Relaxed structures: amorphous SiO2/HfO2 with an oxide layer of 50% Al and 50% Te

Each slab has the added oxide between SiO2 below and HfO2 above. Learned potentials melted, quenched and relaxed it. DFT then relaxed only its middle, for up to 12 steps.

A slab (Al4Hf24O110Si24Te4), relaxed in r2SCAN:
166
Lattice="10.5 0 0 0 10.5 0 0 0 29" pbc="T T F"
O 1.002 2.716 5.196
O 2.278 7.878 5.218
O 2.104 0.169 5.258
O 9.487 4.816 5.313
O 1.642 5.239 5.324
O 3.65 2.209 5.461
O 10.461 9.365 5.52
Si 0.465 4.179 5.738
Si 2.14 1.703 5.811
Si 1.547 9.244 5.799
O 4.192 6.049 5.903
Si 2.596 6.413 5.923
O 9.032 7.354 5.904
O 7.857 9.764 5.867
O 6.905 5.936 5.961
O 5.622 3.816 6.06
O 6.033 1.217 6.233
Si 8.516 5.862 6.174
Si 9.152 8.893 6.332
Si 4.952 2.414 6.408
Si 5.515 5.344 6.576
Si 6.982 0.121 6.935
O 0.287 3.91 7.328
O 2.01 1.713 7.447
O 1.738 9.137 7.403
O 2.138 6.531 7.478
O 8.753 5.523 7.738
O 6.092 9.52 7.765
O 8.085 0.843 7.918
O 4.447 2.524 7.959
O 9.304 9.105 7.967
O 5.449 5.414 8.211
O 3.814 0.083 8.326
Si 2.284 7.912 8.3
Si 9.769 4.477 8.428
Si 3.244 1.565 8.489
O 3.886 8.082 8.549
Si 4.805 9.402 8.736
Si 8.89 10.331 8.939
O 8.765 3.458 9.255
O 0.192 5.15 9.573
O 6.877 7.094 9.637
O 1.382 7.811 9.6
O 10.14 0.481 9.739
Si 5.816 5.856 9.738
O 2.958 1.928 10.025
O 8.021 9.576 10.107
O 5.319 9.611 10.219
O 6.502 4.525 10.373
Si 7.929 3.823 10.623
Te 8.412 7.726 10.61
O 4.642 6.412 10.714
Si 10.47 5.092 11.183
Si 1.261 7.823 11.2
Si 0.003 0.122 11.306
O 8.85 4.948 11.387
O 7.692 2.511 11.527
O 0.21 9.018 11.516
Si 2.842 1.466 11.581
O 1.392 0.775 11.705
O 0.693 3.814 11.811
O 0.538 6.491 11.754
O 2.731 7.998 11.787
Si 5.262 9.95 11.786
O 4.005 0.443 12.01
Si 4.163 7.229 12.066
O 9.272 0.539 12.239
O 6.594 0.211 12.287
O 7.846 7.733 12.32
Si 7.837 1.229 12.5
O 5.093 8.51 12.501
O 2.864 2.708 12.612
Si 1.513 3.443 13.183
O 3.989 6.188 13.233
O 1.796 4.786 14.048
O 7.823 1.611 14.09
O 0.619 2.514 14.127
O 9.641 5.597 14.2
O 9.96 8.446 14.625
Al 3.109 5.859 14.699
Te 8.697 7.087 14.77
O 1.429 10.439 15.284
Te 7.636 0.141 15.412
O 4.17 4.307 15.392
O 1.762 6.78 15.539
Hf 0.411 4.98 15.812
Te 5.8 5.294 15.825
O 4.378 6.712 15.793
Hf 0.866 1.749 15.989
Hf 1.039 8.693 15.956
O 1.875 3.539 16.348
O 9.223 0.543 16.362
O 6.357 0.947 16.494
O 9.798 3.468 16.464
O 9.376 6.637 16.541
O 2.605 1.367 17.257
Hf 3.716 3.325 17.294
O 5.865 4.04 17.305
O 6.165 6.432 17.379
O 2.692 8.776 17.409
O 0.059 9.121 17.65
O 0.552 5.481 17.819
O 5.285 8.885 17.773
O 0.171 1.652 17.925
Hf 4.098 7.189 17.863
O 3.472 5.25 17.963
Hf 4.026 10.477 18.038
O 4.841 1.804 18.115
Al 9.434 0.299 18.196
Al 9.533 3.283 18.249
Al 9.448 6.363 18.415
O 8.551 4.769 18.594
O 8.381 2.013 18.666
O 7.919 10.047 18.685
Hf 6.652 5.276 19.067
O 7.963 7.109 19.123
Hf 6.537 1.681 19.209
O 2.757 3.313 19.213
Hf 6.715 8.648 19.25
Hf 1.337 8.74 19.232
Hf 1.583 1.688 19.312
Hf 1.834 5.2 19.298
O 2.639 7.13 19.367
O 2.68 10.414 19.5
O 0.228 3.49 19.67
O 5.351 6.924 19.666
O 0.086 7.048 19.692
O 0.069 10.499 19.745
O 5.448 10.453 19.729
O 5.855 3.511 19.775
O 1.358 1.739 21.363
O 6.605 1.735 21.351
O 1.361 5.236 21.369
O 6.608 5.242 21.353
O 1.358 8.732 21.362
O 6.607 8.733 21.357
O 4.079 1.727 21.551
O 9.334 1.737 21.552
O 4.084 5.23 21.56
O 9.335 5.234 21.557
O 4.082 8.728 21.557
O 9.333 8.735 21.551
Hf 5.195 3.479 21.835
Hf 5.201 6.98 21.845
Hf 10.453 6.985 21.848
Hf 5.196 10.48 21.84
Hf 10.45 10.484 21.842
Hf 10.452 3.485 21.851
Hf 2.614 1.726 22.948
Hf 7.861 1.734 22.936
Hf 7.862 5.234 22.939
Hf 2.614 8.726 22.948
Hf 7.865 8.734 22.939
Hf 2.617 5.227 22.953
O 1.322 3.479 23.326
O 6.57 3.486 23.302
O 1.322 6.986 23.325
O 6.572 6.985 23.319
O 1.323 10.484 23.314
O 6.57 10.49 23.309
O 3.766 3.474 23.37
O 9.01 3.483 23.372
O 3.766 6.976 23.375
O 9.011 6.986 23.366
O 3.765 10.476 23.373
O 9.011 10.484 23.365

A slab (Al4Hf24O110Si24Te4), relaxed in r2SCAN:
166
Lattice="10.5 0 0 0 10.5 0 0 0 29" pbc="T T F"
O 3.56 4.599 5.005
O 1.228 3.155 5.208
O 5.62 2.829 5.332
O 6.222 5.467 5.26
O 1.014 5.761 5.358
O 0.452 0.403 5.603
O 6.392 0.08 5.716
Si 5.069 4.354 5.652
Si 2.032 4.522 5.657
O 8.871 6.285 5.673
O 6.923 8.059 5.781
O 0.21 8.219 5.863
Si 7.275 6.494 6.015
Si 0.953 1.858 6.169
Si 10.4 6.647 6.16
Si 6.131 1.59 6.284
Si 10.399 9.663 6.536
Si 7.186 9.444 6.595
O 8.786 9.761 6.706
O 2.431 1.623 6.779
O 7.603 1.926 6.843
O 10.278 2.245 7.223
O 4.848 4.446 7.259
O 2.263 4.556 7.269
O 5.017 1.381 7.437
O 8.531 4.134 7.599
O 7.056 6.276 7.606
Si 8.781 2.547 7.731
O 0.083 6.417 7.77
Si 3.51 1.493 7.971
O 0.661 9.747 7.981
O 6.623 9.384 8.131
Si 3.548 4.322 8.228
Si 7.683 5.137 8.537
O 4.067 8.022 8.627
O 3.064 0.186 8.78
O 3.448 2.837 8.875
O 8.718 2.155 9.303
Si 10.179 6.481 9.338
O 6.545 4.415 9.409
O 3.457 5.346 9.408
Si 3.633 9.354 9.412
Si 0.722 9.25 9.528
O 8.729 5.829 9.556
O 10.175 8.048 9.731
Si 6.504 9.506 9.76
Al 3.867 6.864 9.894
O 2.222 8.759 10.098
O 4.959 9.796 10.232
O 7.267 0.31 10.35
O 0.685 5.749 10.372
O 0.237 10.476 10.422
O 6.999 8.144 10.499
Si 8.07 1.666 10.698
Si 6.396 4.272 11.018
O 4.84 4.071 11.349
O 4.766 7.082 11.312
O 7.205 2.887 11.382
O 6.935 5.654 11.701
Si 6.335 7.197 11.685
O 9.129 1.299 11.885
Si 10.499 0.407 11.953
Si 0.93 5.723 11.984
O 2.551 5.498 12.142
O 1.214 1.377 12.348
Si 3.78 4.474 12.508
O 0.475 7.138 12.633
O 3.763 0.539 12.682
O 0.112 4.532 12.735
O 3.057 3.085 12.884
O 10.38 9.671 12.969
Si 2.607 1.562 13.132
O 6.564 7.914 13.102
O 4.651 5.053 13.715
Si 0.002 8.229 13.76
Te 5.162 10.167 13.777
O 9.081 7.945 14.449
O 3.977 8.91 14.383
Te 7.909 2.453 14.553
Te 0.74 3.95 14.573
O 2.297 1.413 14.703
Al 7.366 8.054 14.661
O 9.818 2.626 14.767
O 1.147 8.264 14.9
O 7.368 4.125 15.147
O 4.98 0.923 15.277
O 10.255 5.324 15.357
O 6.609 9.52 15.366
Hf 5.269 5.38 15.547
O 6.98 6.605 15.583
Hf 2.807 8.255 15.921
O 3.912 6.631 16.021
O 7.687 1.499 16.122
O 4.323 3.585 16.203
Hf 3.245 1.786 16.373
O 1.398 3.149 16.449
Hf 8.591 5.54 16.438
Al 6.292 0.439 16.531
O 3.025 10.086 16.818
O 9.001 3.953 17.518
O 6.059 5.043 17.533
O 5.349 1.741 17.664
Al 5.129 3.528 17.823
O 9.275 6.742 17.817
Hf 0.053 2.85 17.891
O 2.263 7.821 17.911
O 9.917 0.988 18.141
O 2.343 1.458 18.21
O 6.56 10.233 18.227
O 6.288 7.396 18.559
Hf 2.115 9.894 18.674
O 3.789 3.741 18.956
O 0.331 8.928 19.281
O 6.357 3.498 19.394
O 0.892 3.454 19.523
Hf 6.28 5.529 19.517
Hf 9.713 7.175 19.646
Te 6.458 8.896 19.604
Hf 6.148 1.592 19.656
Hf 9.718 0.06 19.804
Hf 2.805 7.146 19.761
O 8.369 8.827 19.775
O 3.403 9.032 19.823
Hf 2.599 2.548 19.892
O 1.121 0.678 20.311
O 7.905 0.862 20.334
O 4.372 1.144 20.323
O 4.482 6.137 20.263
O 8.04 6.053 20.296
O 1 6.373 20.254
O 2.717 2.216 21.965
O 6.219 2.219 21.962
O 9.711 2.222 21.966
O 2.733 7.465 21.958
O 6.226 7.468 21.958
O 9.719 7.47 21.964
O 2.725 4.938 22.157
O 6.225 4.94 22.16
O 9.725 4.943 22.167
O 2.721 10.19 22.154
O 6.226 10.193 22.152
O 9.723 10.192 22.156
Hf 0.972 0.805 22.447
Hf 4.473 0.807 22.442
Hf 7.973 0.811 22.445
Hf 0.977 6.053 22.447
Hf 4.477 6.056 22.444
Hf 7.973 6.059 22.45
Hf 2.723 3.469 23.55
Hf 6.222 3.47 23.55
Hf 2.727 8.718 23.542
Hf 6.226 8.721 23.542
Hf 9.724 8.722 23.547
Hf 9.72 3.47 23.554
O 0.967 2.174 23.92
O 4.472 2.176 23.917
O 7.966 2.177 23.922
O 0.982 7.424 23.914
O 4.481 7.426 23.915
O 7.97 7.428 23.922
O 0.977 4.615 23.98
O 4.471 4.619 23.975
O 7.972 4.62 23.979
O 0.975 9.865 23.973
O 4.474 9.869 23.967
O 7.976 9.871 23.97

A slab (Al4Hf24O110Si24Te4), relaxed in r2SCAN:
166
Lattice="10.5 0 0 0 10.5 0 0 0 29" pbc="T T F"
O 8.038 7.598 5.174
O 9.515 9.741 5.197
O 1.297 8.131 5.26
O 1.598 0.231 5.424
O 1.614 5.299 5.377
O 8.597 4.931 5.56
O 2.584 2.646 5.674
O 6.602 9.758 5.653
Si 8.099 9.102 5.804
Si 0.568 9.525 5.757
O 4.185 0.449 6.135
Si 8.619 6.443 6.138
Si 1.216 6.733 6.101
O 0.085 3.268 6.172
Si 1.607 3.85 6.182
Si 2.69 1.112 6.257
O 10.165 6.702 6.54
Si 9.147 3.828 6.636
O 7.977 2.748 6.801
Si 5.559 10.349 6.793
O 2.138 6.81 7.436
O 8.351 9.051 7.416
O 0.426 9.484 7.384
O 6.371 1.012 7.54
O 7.773 6.522 7.511
O 2.039 4.202 7.7
O 2.243 1.185 7.826
O 9.152 0.88 8.001
Si 7.746 1.691 7.997
O 5.19 9.317 8.025
O 9.245 4.48 8.144
Si 9.56 9.828 8.171
Si 2.451 5.575 8.448
Si 8.066 5.465 8.691
O 4.051 5.562 8.694
O 6.657 4.666 8.771
Si 2.944 1.801 9.232
O 4.213 2.962 9.206
Si 5.077 4.446 9.358
Si 5.642 8.681 9.471
O 7.32 1.877 9.619
O 9.793 9.595 9.716
O 3.387 0.378 9.843
O 8.797 6.392 9.795
O 1.79 5.963 9.876
O 6.243 7.225 9.937
O 6.839 9.727 9.881
O 1.747 2.306 10.22
O 4.331 8.636 10.375
Si 6.925 0.628 10.635
O 1.773 8.607 10.634
Si 3.097 9.572 10.792
O 5.46 4.865 10.889
Si 1.561 7.01 11.135
Si 8.992 7.009 11.287
Si 9.629 10.014 11.252
O 10.036 2.914 11.396
Si 6.09 6.331 11.351
O 8.359 0.597 11.524
Si 0.951 2.034 11.613
O 0.023 6.651 11.609
O 0.373 0.458 11.73
O 5.803 0.721 11.74
O 9.011 8.61 11.812
O 7.67 6.299 11.971
O 3.317 10.181 12.261
Te 8.482 2.724 12.434
O 2.44 6.883 12.421
O 5.193 6.85 12.522
Si 4.566 0.554 12.884
O 4.197 2.111 12.918
O 1.699 2.595 12.89
O 3.501 4.609 13.365
Al 3.749 6.331 13.414
Si 3.121 3.094 13.648
O 9.127 2.198 13.991
O 4.993 10.292 14.195
O 4.007 7.123 14.957
Te 6.704 7.32 15.046
Te 10.469 7.268 15.029
O 3.121 2.752 15.193
O 8.603 7.642 15.435
Al 5.213 10.352 15.947
Te 9.436 0.59 16.037
O 0.297 5.718 15.954
O 6.475 5.793 16.038
O 0.679 8.659 16.028
O 6.314 8.847 16.133
O 0.532 1.498 16.202
O 5.737 1.462 16.181
Al 3.531 3.653 16.588
Al 3.521 6.803 16.584
O 2.826 5.227 16.68
O 8.401 1.837 16.892
O 4.498 9.923 17.531
O 5.003 3.734 17.613
O 9.788 10.217 17.718
O 4.832 7.005 17.801
O 2.348 7.379 17.823
Hf 6.478 2.02 17.879
O 2.554 3.083 17.928
O 10.472 3.652 18.006
O 1.978 0.052 18.122
O 7.533 3.802 18.052
Hf 0.909 5.412 18.057
O 7.42 7.128 18.141
O 10.28 7.086 18.069
O 7.08 0.018 18.218
Hf 0.982 1.852 18.229
Hf 6.292 5.389 18.255
Hf 0.854 8.821 18.271
Hf 6.142 8.745 18.36
O 4.812 1.7 19.276
Hf 3.558 0.002 19.396
Hf 8.664 0.081 19.541
Hf 3.752 3.438 19.539
Hf 8.954 3.589 19.504
Hf 3.562 7.033 19.545
O 10.019 1.704 19.597
Hf 8.885 7.08 19.571
O 2.234 5.333 19.741
O 4.796 5.272 19.694
O 10.017 5.336 19.733
O 4.735 8.771 19.802
O 9.978 8.913 19.781
O 7.534 1.892 19.93
O 2.2 8.732 19.947
O 2.307 1.817 20.003
O 7.492 5.359 19.993
O 7.462 8.808 20.016
O 3.384 0.061 21.623
O 8.635 0.061 21.627
O 3.382 3.561 21.625
O 8.634 3.56 21.629
O 3.385 7.061 21.622
O 8.636 7.059 21.627
O 0.856 0.061 21.816
O 6.107 0.061 21.82
O 0.854 3.562 21.82
O 6.104 3.559 21.819
O 0.856 7.061 21.819
O 6.109 7.06 21.818
Hf 1.97 1.812 22.106
Hf 7.222 1.811 22.112
Hf 1.97 5.312 22.106
Hf 7.221 5.309 22.11
Hf 1.972 8.811 22.104
Hf 7.223 8.81 22.109
Hf 4.635 0.059 23.209
Hf 9.887 0.059 23.21
Hf 4.633 3.558 23.21
Hf 9.885 3.56 23.213
Hf 4.635 7.059 23.206
Hf 9.886 7.06 23.212
O 0.533 1.809 23.633
O 3.339 1.812 23.581
O 5.781 1.81 23.636
O 8.591 1.812 23.587
O 0.532 5.311 23.634
O 3.338 5.315 23.58
O 5.779 5.308 23.632
O 8.589 5.312 23.585
O 0.533 8.811 23.632
O 3.34 8.814 23.579
O 5.781 8.809 23.632
O 8.59 8.813 23.584

A slab (Al4Hf24O110Si24Te4), relaxed in r2SCAN:
166
Lattice="10.5 0 0 0 10.5 0 0 0 29" pbc="T T F"
O 6.117 7.909 5.123
O 3.55 8.438 5.062
O 8.722 7.001 5.294
O 0.806 8.001 5.256
O 2.307 5.9 5.503
O 5.354 0.035 5.721
Si 2.321 7.546 5.684
Si 4.986 8.916 5.748
O 6.654 5.325 5.764
Si 7.18 6.887 5.854
O 6.625 2.439 6.125
Si 10.06 7.42 6.16
Si 6.469 0.862 6.646
O 7.717 10.283 6.59
O 0.992 3.598 6.697
Si 6.401 3.985 6.707
Si 1.484 5.181 6.751
O 0.138 6.085 6.921
O 9.618 8.591 7.212
O 4.889 4.062 7.276
O 7.299 7.582 7.34
O 2.421 7.739 7.299
O 4.834 8.659 7.355
Si 8.091 9.01 7.577
O 7.447 4.266 7.906
Si 1.266 2.675 8.032
O 2.571 5.163 7.977
O 0.709 1.144 8.144
Si 3.432 8.661 8.149
O 2.777 10.134 8.142
O 2.889 2.609 8.223
O 6.251 1.048 8.271
Si 3.678 4.028 8.343
Si 1.594 0.154 9.141
O 0.152 3.324 9.079
O 7.759 9.474 9.078
O 8.698 1.334 9.294
Si 7.752 4.908 9.348
Si 7.311 0.507 9.394
O 9.064 5.832 9.602
O 3.758 8.258 9.642
O 6.422 5.744 9.745
O 4.182 4.412 9.845
Si 9.447 2.612 9.932
O 0.791 9.448 9.933
O 8.188 3.61 10.262
O 2.217 1.003 10.364
Si 5.176 5.367 10.722
O 6.608 0.557 10.823
Si 9.636 5.85 11.147
O 0.011 7.198 11.165
Si 3.887 8.168 11.242
O 10.134 2.161 11.322
Si 0.812 8.58 11.323
O 4.491 6.672 11.421
O 0.15 4.694 11.667
Si 2.725 1.478 11.826
O 4.34 1.489 11.771
O 2.35 8.265 11.788
O 5.873 4.554 11.92
O 4.825 9.36 11.876
Si 5.5 0.377 11.999
O 8.322 5.783 12.108
O 2.023 2.903 12.168
Si 0.424 3.22 12.316
O 0.004 9.264 12.607
O 2.303 0.393 12.949
Si 7.098 5.027 12.896
O 6.331 0.732 13.364
Te 8.062 1.812 13.404
O 7.511 3.619 13.621
O 10.263 2.965 13.745
O 6.502 6.06 13.962
Te 0.049 8.35 14.334
Si 2.196 0.344 14.575
O 4.645 3.188 14.67
O 1.45 9.426 14.955
O 8.588 1.612 15.144
O 1.554 1.682 15.143
Te 4.408 4.989 15.223
O 8.933 6.011 15.231
O 9.236 9.296 15.19
O 3.612 0.259 15.335
Al 10.386 2.297 15.542
Al 7.247 6.201 15.579
O 4.03 7.673 15.694
Te 5.266 9.015 15.799
O 6.075 4.923 16.228
Hf 4.126 2.067 16.281
O 6.775 7.72 16.329
O 5.774 1.017 16.391
O 0.087 3.789 16.487
O 3.235 4.218 16.5
Al 9.697 5.322 16.615
O 10.273 1.043 16.873
Al 9.373 10.006 16.887
O 0.604 6.179 17.245
O 0.171 9.201 17.728
O 5.234 9.298 17.735
O 7.848 9.855 17.743
O 8.32 5.643 17.788
O 2.542 2.203 17.869
O 7.815 2.683 18.025
O 5.144 2.828 17.966
Hf 1.632 4.422 18.038
Hf 6.672 0.989 18.227
O 2.593 9.515 18.19
Hf 1.251 0.576 18.32
O 2.829 6.094 18.308
Hf 6.536 4.332 18.428
O 5.762 6.214 18.394
Hf 1.454 7.72 18.417
Hf 6.742 7.976 18.475
O 10.378 4.251 19.187
O 5.104 0.794 19.517
O 0.035 1.246 19.614
Hf 9.085 2.531 19.694
Hf 3.874 2.552 19.661
Hf 9.251 5.97 19.711
Hf 3.95 9.607 19.676
Hf 4.221 6.221 19.752
O 0.198 7.239 19.762
O 2.502 4.077 19.907
O 5.101 4.311 19.919
O 5.277 8.054 19.924
O 7.912 7.518 19.969
O 2.627 0.801 20.102
O 7.712 1.087 20.056
O 7.829 4.333 20.106
O 2.741 7.838 20.12
O 3.758 2.558 21.773
O 9.007 2.555 21.771
O 3.759 6.046 21.771
O 9.007 6.052 21.771
O 3.761 9.547 21.767
O 9.013 9.549 21.77
O 1.228 2.55 21.962
O 6.478 2.552 21.965
O 1.229 6.049 21.962
O 6.479 6.05 21.967
O 6.484 9.548 21.959
O 1.233 9.55 21.969
Hf 7.596 0.802 22.247
Hf 2.348 7.799 22.249
Hf 2.345 0.801 22.252
Hf 2.348 4.301 22.253
Hf 7.597 4.301 22.253
Hf 7.599 7.799 22.253
Hf 5.01 2.55 23.358
Hf 10.259 2.55 23.356
Hf 5.01 6.048 23.359
Hf 10.261 6.049 23.356
Hf 5.013 9.547 23.351
Hf 10.26 9.549 23.358
O 3.713 0.802 23.723
O 8.961 0.804 23.724
O 3.714 4.307 23.732
O 8.965 4.307 23.729
O 3.717 7.8 23.721
O 8.967 7.802 23.728
O 0.904 0.801 23.781
O 6.155 0.797 23.772
O 0.908 4.298 23.779
O 6.158 4.297 23.783
O 0.91 7.797 23.779
O 6.16 7.801 23.779

A slab (Al4Hf24O110Si24Te4), relaxed in r2SCAN:
166
Lattice="10.5 0 0 0 10.5 0 0 0 29" pbc="T T F"
O 10.174 3.996 5.103
O 0.719 6.55 5.171
O 10.313 9.225 5.263
O 7.575 3.194 5.405
O 9.475 1.37 5.494
O 2.319 4.42 5.481
O 6.128 1.006 5.581
Si 0.816 5 5.735
Si 9.132 2.937 5.811
O 4.923 3.544 5.755
Si 0.765 8.012 5.874
O 2.261 8.677 5.934
O 4.152 6.164 6.024
Si 10.264 0.127 6.148
Si 6.217 2.586 6.082
O 5.412 8.695 6.157
O 3.888 0.28 6.334
Si 3.755 4.588 6.254
O 1.303 0.606 6.364
Si 5.433 10.312 6.475
Si 2.505 10.096 6.737
Si 4.936 7.294 6.9
O 0.504 5.069 7.333
O 6.242 6.45 7.347
O 9.269 3.171 7.415
O 0.287 7.834 7.419
O 9.679 10.195 7.611
O 6.409 2.52 7.707
O 3.454 4.271 7.818
O 8.171 8.088 7.768
O 6.099 10.469 7.958
Si 9.75 4.507 8.2
O 4.032 7.667 8.204
Si 9.619 8.668 8.168
O 8.523 5.543 8.327
Si 7.463 6.754 8.34
O 2.544 9.824 8.329
Si 6.594 1.3 8.768
Si 3.351 8.745 9.216
O 8.088 1.07 9.383
Si 3.051 4.252 9.358
O 2.207 5.586 9.598
O 10.209 4.114 9.697
O 2.089 3.006 9.825
O 6.722 6.926 9.758
O 9.596 8.717 9.786
O 5.649 1.703 10.013
O 4.458 9.481 10.15
O 2.286 8.072 10.208
O 4.365 4.347 10.308
Si 0.671 3.208 10.63
O 0.054 6.598 10.572
Si 1.65 6.664 10.63
Si 8.785 1.223 10.866
O 10.291 1.862 10.851
Si 9.674 7.82 11.164
Si 6.75 6.951 11.361
Si 6.144 1.779 11.555
O 7.708 2.189 11.644
O 8.3 7.132 11.744
Si 4.94 9.468 11.688
O 8.745 10.402 11.749
Si 4.87 4.446 11.833
O 5.965 8.238 11.94
O 5.989 5.623 11.959
O 1.099 3.843 12.114
O 2.026 6.304 12.143
O 5.68 0.346 12.167
O 5.445 3.01 12.317
O 10.415 8.507 12.402
O 3.671 9.21 12.66
O 3.65 4.543 12.906
Si 2.052 4.933 12.97
Al 9.662 9.881 13.12
O 0.155 0.738 13.635
O 2.895 7.166 14.351
O 1.676 4.945 14.547
Te 3.99 8.653 14.508
O 8.784 9.438 14.598
Te 0.484 2.183 14.704
O 2.621 9.813 15.002
O 6.826 1.085 15.187
O 9.315 2.752 15.238
Te 4.837 2.872 15.225
O 6.498 3.498 15.798
Te 7.463 9.871 15.82
Hf 2.551 6.121 16.061
Al 7.842 2.332 16.174
Al 2.585 0.363 16.349
O 0.996 1.159 16.29
O 4.138 1.334 16.273
O 4.007 4.276 16.254
O 3.942 7.704 16.475
O 8.494 0.657 16.854
O 1.003 6.734 17.191
O 8.252 8.783 17.761
O 8.375 2.954 17.869
O 2.967 10.109 17.874
O 5.76 2.521 18.117
O 3.331 5.889 18.068
O 5.908 5.99 18.053
O 5.633 9.532 18.073
O 0.321 9.63 18.141
Hf 10.021 0.99 18.24
O 0.316 2.844 18.204
O 8.988 5.838 18.203
Hf 4.766 7.661 18.306
Hf 9.96 7.726 18.258
O 3.253 2.593 18.354
Hf 4.664 4.258 18.427
Hf 4.628 0.85 18.498
Al 9.694 4.213 18.611
Hf 7.374 6.003 19.548
Hf 7.267 9.431 19.503
Hf 7.241 2.548 19.576
Hf 1.832 2.838 19.634
O 0.766 4.7 19.555
Hf 2.066 6.177 19.621
Hf 1.919 9.668 19.577
O 6.232 0.742 19.817
O 8.74 0.805 19.818
O 0.976 0.962 19.761
O 6.224 7.738 19.834
O 0.882 7.793 19.757
O 6.158 4.299 19.863
O 3.444 7.904 19.871
O 8.743 7.791 20.022
O 3.505 0.609 20.122
O 8.681 4.175 20.088
O 3.379 4.409 20.088
O 2.307 2.562 21.689
O 7.557 2.564 21.693
O 2.298 6.048 21.691
O 7.548 6.048 21.693
O 2.305 9.552 21.69
O 7.557 9.552 21.691
O 4.832 2.557 21.886
O 10.081 2.554 21.883
O 4.824 6.056 21.892
O 10.075 6.05 21.888
O 10.081 9.549 21.88
O 4.827 9.553 21.887
Hf 3.717 0.807 22.175
Hf 8.968 0.801 22.173
Hf 3.711 4.305 22.178
Hf 8.958 4.301 22.179
Hf 3.711 7.804 22.179
Hf 8.963 7.8 22.176
Hf 1.048 2.553 23.271
Hf 6.299 2.557 23.276
Hf 1.044 6.049 23.275
Hf 6.295 6.054 23.279
Hf 1.047 9.549 23.271
Hf 6.297 9.553 23.273
O 2.339 0.805 23.64
O 7.591 0.806 23.64
O 2.335 4.303 23.649
O 2.335 7.801 23.646
O 7.587 7.802 23.644
O 5.151 0.805 23.701
O 10.4 0.799 23.698
O 5.144 4.305 23.707
O 7.585 4.305 23.654
O 10.393 4.3 23.705
O 5.146 7.808 23.709
O 10.396 7.802 23.703
